Relaxed surfaces of Hf3Zr6N (Cmc21)

Miller indices refer to the conventional cell with roughly a = 9.7 Å, b = 16.9 Å, c = 5.2 Å. A slab's termination, or an adsorbate's site, needn't be the most stable one. Unless it was free, the lattice is the bulk crystal's, which may come from another functional.

A (061) slab (24 Hf, 8 N and 48 Zr atoms), relaxed in RPBE with the first 40 atoms held:
80
Lattice="9.7923 0 0 4.8961 17.7565 0 0 0 23.9307" pbc="T T F"
N 9.792 11.128 7.333
Zr 3.292 3.703 7.406
Zr 6.501 3.703 7.406
Zr 9.792 3.709 7.399
Hf 4.896 9.525 7.362
Hf 8.191 9.636 7.396
Hf 11.393 9.636 7.396
Zr 6.474 15.475 7.369
Zr 9.792 15.542 7.428
Zr 13.11 15.475 7.369
Hf 1.872 0.935 7.715
Hf 7.92 0.935 7.715
Zr 4.896 12.771 7.732
Hf 4.896 1.026 7.821
Zr 3.316 6.93 7.774
Zr 6.477 6.93 7.774
Zr 9.792 6.948 7.754
Zr 8.255 12.762 7.768
Zr 11.329 12.762 7.768
N 9.792 1.695 7.957
N 4.896 14.769 8.742
Zr 9.792 10.903 9.73
Zr 4.896 16.812 9.739
Hf 1.61 5.018 9.773
Hf 4.896 5.001 9.752
Hf 8.182 5.018 9.773
Zr 3.296 10.906 9.774
Zr 6.497 10.906 9.774
Zr 8.172 16.852 9.764
Zr 11.413 16.852 9.764
N 9.792 6.559 9.963
Hf 6.506 14.098 10.142
Hf 13.078 14.098 10.142
Zr 3.276 2.266 10.151
Zr 6.516 2.266 10.151
Zr 9.792 2.266 10.197
Zr 4.896 8.197 10.194
Zr 8.192 8.162 10.167
Zr 11.393 8.162 10.167
Hf 9.792 14.106 10.168
N 4.896 10.219 11.247
Zr 9.792 6.356 12.224
Hf 1.616 0.494 12.322
Hf 4.896 0.46 12.299
Hf 8.176 0.494 12.322
Zr 3.289 6.37 12.303
Zr 6.503 6.37 12.303
Zr 4.896 12.257 12.26
Zr 8.172 12.327 12.288
Zr 11.413 12.327 12.288
N 9.792 2.016 12.475
Zr 4.896 15.467 12.642
Zr 1.582 3.622 12.725
Zr 4.896 3.626 12.693
Zr 8.21 3.622 12.725
Hf 3.3 9.56 12.696
Hf 6.493 9.56 12.696
Hf 9.792 9.605 12.699
Zr 8.168 15.517 12.685
Zr 11.417 15.517 12.685
N 4.896 5.642 13.712
Zr 8.198 7.624 14.649
Zr 11.386 7.624 14.649
Hf 9.792 13.555 14.639
Zr 3.323 1.75 14.664
Zr 6.469 1.75 14.664
Zr 9.792 1.755 14.711
Zr 4.896 7.66 14.722
Hf 6.453 13.648 14.658
Hf 13.132 13.648 14.658
Zr 8.151 10.891 15.023
Zr 11.434 10.891 15.023
Zr 9.792 16.782 15.027
Hf 3.31 4.977 15.053
Hf 6.483 4.977 15.053
Hf 9.792 5.006 15.083
Zr 4.896 10.923 15.072
N 4.896 15.171 15.066
Zr 6.48 16.752 15.053
Zr 13.104 16.752 15.053

A (061) slab (24 Hf, 8 N and 48 Zr atoms), relaxed in RPBE with the first 40 atoms held:
80
Lattice="9.7923 0 0 4.8961 17.7565 0 0 0 23.9307" pbc="T T F"
Hf 3.3 4.974 6.402
Hf 6.492 4.974 6.402
Hf 9.792 4.988 6.372
Zr 4.896 10.91 6.393
Zr 8.153 10.868 6.441
Zr 11.432 10.868 6.441
N 4.896 15.158 6.353
Zr 6.49 16.745 6.394
Zr 13.095 16.745 6.394
Zr 9.792 16.77 6.448
Zr 4.896 7.662 6.747
Zr 3.32 1.736 6.809
Zr 6.472 1.736 6.809
Zr 9.792 1.74 6.764
Zr 8.196 7.609 6.798
Zr 11.389 7.609 6.798
Hf 9.792 13.534 6.817
Hf 6.452 13.63 6.778
Hf 13.133 13.63 6.778
N 4.896 5.644 7.734
Zr 4.896 3.641 8.745
Zr 4.896 15.466 8.742
Zr 1.6 3.606 8.772
Zr 8.192 3.606 8.772
Hf 3.286 9.542 8.797
Hf 6.506 9.542 8.797
Hf 9.792 9.55 8.771
Zr 8.172 15.467 8.788
Zr 11.413 15.467 8.788
N 9.792 2.003 8.975
Hf 4.896 0.445 9.187
Hf 1.61 0.463 9.166
Hf 8.182 0.463 9.166
Zr 9.792 6.347 9.209
Zr 3.296 6.351 9.165
Zr 6.497 6.351 9.165
Zr 4.896 12.256 9.2
Zr 8.172 12.296 9.175
Zr 11.413 12.296 9.175
N 4.896 10.213 10.197
Zr 3.286 2.236 11.307
Zr 6.506 2.236 11.307
Zr 9.792 2.289 11.252
Zr 4.896 8.197 11.263
Zr 8.178 8.157 11.287
Zr 11.406 8.157 11.287
Hf 6.499 14.053 11.321
Hf 9.792 14.065 11.286
Hf 13.086 14.053 11.321
N 9.792 6.587 11.483
Hf 1.591 5.021 11.731
Hf 4.896 5 11.714
Hf 8.201 5.021 11.731
Zr 3.307 10.892 11.72
Zr 6.485 10.892 11.72
Zr 9.792 10.912 11.678
Zr 4.896 16.727 11.663
Zr 8.181 16.768 11.699
Zr 11.403 16.768 11.699
N 4.896 14.739 12.719
N 9.792 1.744 13.536
Hf 4.896 0.974 13.623
Hf 1.842 0.898 13.692
Hf 7.95 0.898 13.692
Zr 3.315 6.92 13.688
Zr 6.477 6.92 13.688
Zr 9.792 6.96 13.703
Zr 8.257 12.751 13.689
Zr 11.328 12.751 13.689
Zr 4.896 12.762 13.754
Zr 3.308 3.676 14.034
Zr 6.484 3.676 14.034
Zr 9.792 15.507 14.038
Zr 9.792 3.731 14.088
Hf 4.896 9.515 14.098
Hf 8.195 9.632 14.052
Hf 11.389 9.632 14.052
N 9.792 11.122 14.106
Zr 6.472 15.466 14.082
Zr 13.112 15.466 14.082

A (061) slab with F added as an adsorbate (1 F, 24 Hf, 8 N and 48 Zr atoms), relaxed in RPBE with the first 40 atoms held:
81
Lattice="9.7923 0 0 4.8961 17.7565 0 0 0 23.9307" pbc="T T F"
N 9.792 11.128 7.333
Zr 3.292 3.703 7.406
Zr 6.501 3.703 7.406
Zr 9.792 3.709 7.399
Hf 4.896 9.525 7.362
Hf 8.191 9.636 7.396
Hf 11.393 9.636 7.396
Zr 6.474 15.475 7.369
Zr 9.792 15.542 7.428
Zr 13.11 15.475 7.369
Hf 1.872 0.935 7.715
Hf 7.92 0.935 7.715
Zr 4.896 12.771 7.732
Hf 4.896 1.026 7.821
Zr 3.316 6.93 7.774
Zr 6.477 6.93 7.774
Zr 9.792 6.948 7.754
Zr 8.255 12.762 7.768
Zr 11.329 12.762 7.768
N 9.792 1.695 7.957
N 4.896 14.769 8.742
Zr 9.792 10.903 9.73
Zr 4.896 16.812 9.739
Hf 1.61 5.018 9.773
Hf 4.896 5.001 9.752
Hf 8.182 5.018 9.773
Zr 3.296 10.906 9.774
Zr 6.497 10.906 9.774
Zr 8.172 16.852 9.764
Zr 11.413 16.852 9.764
N 9.792 6.559 9.963
Hf 6.506 14.098 10.142
Hf 13.078 14.098 10.142
Zr 3.276 2.266 10.151
Zr 6.516 2.266 10.151
Zr 9.792 2.266 10.197
Zr 4.896 8.197 10.194
Zr 8.192 8.162 10.167
Zr 11.393 8.162 10.167
Hf 9.792 14.106 10.168
N 4.896 10.216 11.244
Zr 9.798 6.362 12.224
Hf 4.88 0.459 12.334
Hf 8.165 0.502 12.312
Zr 3.289 6.373 12.303
Zr 6.502 6.381 12.298
Zr 4.887 12.255 12.254
Zr 8.173 12.325 12.283
Zr 11.417 12.315 12.284
Hf 1.611 0.486 12.366
N 9.795 2.019 12.469
Zr 4.906 15.461 12.638
Zr 1.584 3.621 12.73
Zr 4.902 3.63 12.684
Zr 8.221 3.64 12.715
Hf 3.298 9.553 12.692
Hf 6.49 9.564 12.698
Hf 9.789 9.603 12.698
Zr 8.186 15.518 12.716
Zr 11.431 15.503 12.667
N 4.897 5.639 13.706
Zr 6.482 1.768 14.633
Zr 8.198 7.62 14.643
Zr 11.384 7.623 14.648
Hf 6.446 13.621 14.65
Hf 9.809 13.555 14.624
Zr 3.312 1.787 14.69
Zr 9.719 1.776 14.698
Zr 4.901 7.657 14.723
Hf 13.125 13.662 14.653
Hf 6.481 4.971 15.047
Zr 8.153 10.884 15.027
Zr 11.436 10.885 15.022
Zr 13.128 16.776 15.049
Hf 3.31 4.968 15.053
Hf 9.796 5 15.087
Zr 4.883 10.919 15.067
N 4.902 15.169 15.057
Zr 6.486 16.699 15.094
Zr 9.859 16.737 15.057
F 8.154 17.633 16.206

A (061) slab with F added as an adsorbate (1 F, 24 Hf, 8 N and 48 Zr atoms), relaxed in RPBE with the first 40 atoms held:
81
Lattice="9.7923 0 0 4.8961 17.7565 0 0 0 23.9307" pbc="T T F"
Hf 3.3 4.974 6.402
Hf 6.492 4.974 6.402
Hf 9.792 4.988 6.372
Zr 4.896 10.91 6.393
Zr 8.153 10.868 6.441
Zr 11.432 10.868 6.441
N 4.896 15.158 6.353
Zr 6.49 16.745 6.394
Zr 13.095 16.745 6.394
Zr 9.792 16.77 6.448
Zr 4.896 7.662 6.747
Zr 3.32 1.736 6.809
Zr 6.472 1.736 6.809
Zr 9.792 1.74 6.764
Zr 8.196 7.609 6.798
Zr 11.389 7.609 6.798
Hf 9.792 13.534 6.817
Hf 6.452 13.63 6.778
Hf 13.133 13.63 6.778
N 4.896 5.644 7.734
Zr 4.896 3.641 8.745
Zr 4.896 15.466 8.742
Zr 1.6 3.606 8.772
Zr 8.192 3.606 8.772
Hf 3.286 9.542 8.797
Hf 6.506 9.542 8.797
Hf 9.792 9.55 8.771
Zr 8.172 15.467 8.788
Zr 11.413 15.467 8.788
N 9.792 2.003 8.975
Hf 4.896 0.445 9.187
Hf 1.61 0.463 9.166
Hf 8.182 0.463 9.166
Zr 9.792 6.347 9.209
Zr 3.296 6.351 9.165
Zr 6.497 6.351 9.165
Zr 4.896 12.256 9.2
Zr 8.172 12.296 9.175
Zr 11.413 12.296 9.175
N 4.896 10.213 10.197
Zr 3.287 2.215 11.304
Zr 6.505 2.223 11.31
Zr 9.797 2.283 11.258
Zr 4.888 8.192 11.281
Zr 8.176 8.154 11.279
Zr 11.413 8.159 11.33
Hf 6.502 14.061 11.315
Hf 9.787 14.069 11.28
Hf 13.09 14.054 11.317
N 9.797 6.585 11.475
Hf 1.587 5.016 11.726
Hf 4.902 4.997 11.688
Hf 8.204 5.011 11.723
Zr 3.319 10.888 11.739
Zr 6.497 10.9 11.707
Zr 9.798 10.916 11.67
Zr 4.896 16.729 11.654
Zr 8.184 16.766 11.694
Zr 11.4 16.759 11.701
N 4.899 14.746 12.715
Hf 4.902 0.965 13.624
N 9.798 1.763 13.567
Hf 1.833 0.884 13.689
Hf 7.964 0.893 13.686
Zr 3.316 6.833 13.667
Zr 6.498 6.916 13.663
Zr 9.731 6.947 13.691
Zr 8.251 12.746 13.68
Zr 4.92 12.763 13.738
Zr 11.319 12.771 13.678
Zr 3.315 3.684 14.011
Zr 6.479 3.689 14.022
Hf 8.2 9.617 14.05
Zr 9.782 15.507 14.04
Zr 9.799 3.751 14.094
Hf 4.939 9.55 14.111
Hf 11.373 9.676 14.096
N 9.788 11.131 14.088
Zr 6.474 15.474 14.081
Zr 13.116 15.47 14.078
F 3.224 8.864 15.285
